Relaxed crystal structures

VMoS4 (P-6m2), relaxed in r2SCAN+rVV10:
{"group": "P-6m2", "cell": {"a": 3.174, "c": 12.286}, "sites": [["V", "1c", "1/3", "2/3", 0], ["Mo", "1f", "2/3", "1/3", 0.5], ["S", "2i", "2/3", "1/3", 0.1205], ["S", "2h", "1/3", "2/3", 0.3735]]}

VPS4 (C2/m), relaxed in r2SCAN+rVV10:
{"group": "C2/m", "cell": {"a": 10.897, "b": 7.28, "c": 6.224, "beta": 91.43}, "sites": [["V", "4g", 0, 0.253, 0], ["P", "4i", 0.1988, 0, 0.8315], ["S", "4i", 0.1329, 0, 0.1396], ["S", "4i", 0.3902, 0, 0.8019], ["S", "8j", 0.1314, 0.2353, 0.699]]}

FePS4 (C2/m), relaxed in r2SCAN+rVV10:
{"group": "C2/m", "cell": {"a": 10.816, "b": 7.453, "c": 6.13, "beta": 91.43}, "sites": [["Fe", "4g", 0, 0.2428, 0], ["P", "4i", 0.2048, 0, 0.8354], ["S", "4i", 0.1367, 0, 0.1475], ["S", "4i", 0.3942, 0, 0.8031], ["S", "8j", 0.1309, 0.2251, 0.6986]]}

FePS4 (P-42m), relaxed in r2SCAN+rVV10:
{"group": "P-42m", "cell": {"a": 4.876, "c": 5.51}, "sites": [["Fe", "1a", 0, 0, 0], ["P", "1d", 0.5, 0.5, 0], ["S", "4n", 0.2699, 0.2699, 0.237]]}

FePS4 (I222), relaxed in r2SCAN+rVV10:
{"group": "I222", "cell": {"a": 9.295, "b": 5.434, "c": 5.678}, "sites": [["Fe", "2a", 0, 0, 0], ["P", "2c", 0, 0, 0.5], ["S", "8k", 0.1237, 0.214, 0.2813]]}

FePS4 (P21/m), relaxed in r2SCAN+rVV10:
{"group": "P2_1/m", "cell": {"a": 5.601, "b": 7.164, "c": 6.085, "beta": 89.79}, "sites": [["Fe", "2a", 0, 0, 0], ["P", "2e", 0.3994, 0.25, 0.8338], ["S", "2e", 0.2228, 0.25, 0.1415], ["S", "2e", 0.757, 0.25, 0.7904], ["S", "4f", 0.2596, 0.0082, 0.7113]]}

MnPS4 (P21/m), relaxed in r2SCAN+rVV10:
{"group": "P2_1/m", "cell": {"a": 5.633, "b": 7.373, "c": 6.093, "beta": 90.04}, "sites": [["Mn", "2a", 0, 0, 0], ["P", "2e", 0.3894, 0.25, 0.8287], ["S", "2e", 0.232, 0.25, 0.1437], ["S", "2e", 0.7439, 0.25, 0.7958], ["S", "4f", 0.2557, 0.0169, 0.6977]]}

MnPS4 (P-1), relaxed in r2SCAN+rVV10:
{"group": "P-1", "cell": {"a": 6.412, "b": 7.658, "c": 6.077, "alpha": 91.01, "beta": 91.1, "gamma": 57.59}, "sites": [["Mn", "2i", 0.0077, 0.2402, 0.0146], ["P", "2i", 0.4087, 0.7992, 0.8375], ["S", "2i", 0.2709, 0.8378, 0.1499], ["S", "2i", 0.7859, 0.6148, 0.7968], ["S", "2i", 0.2844, 0.0877, 0.7211], ["S", "2i", 0.249, 0.6611, 0.6819]]}

CrVS4 (C2/m), relaxed in r2SCAN:
{"group": "C2/m", "cell": {"a": 11.214, "b": 7.19, "c": 6.477, "beta": 88.9}, "sites": [["Cr", "4g", 0, 0.2459, 0], ["V", "4i", 0.1968, 0, 0.8391], ["S", "4i", 0.1191, 0, 0.1487], ["S", "4i", 0.3945, 0, 0.8362], ["S", "8j", 0.1284, 0.2408, 0.6983]]}

MnPS4 (C2/m), relaxed in r2SCAN+rVV10:
{"group": "C2/m", "cell": {"a": 10.864, "b": 7.562, "c": 6.039, "beta": 90.76}, "sites": [["Mn", "4g", 0, 0.2424, 0], ["P", "4i", 0.2053, 0, 0.8383], ["S", "4i", 0.1361, 0, 0.1537], ["S", "4i", 0.3931, 0, 0.7986], ["S", "8j", 0.1335, 0.2239, 0.7]]}
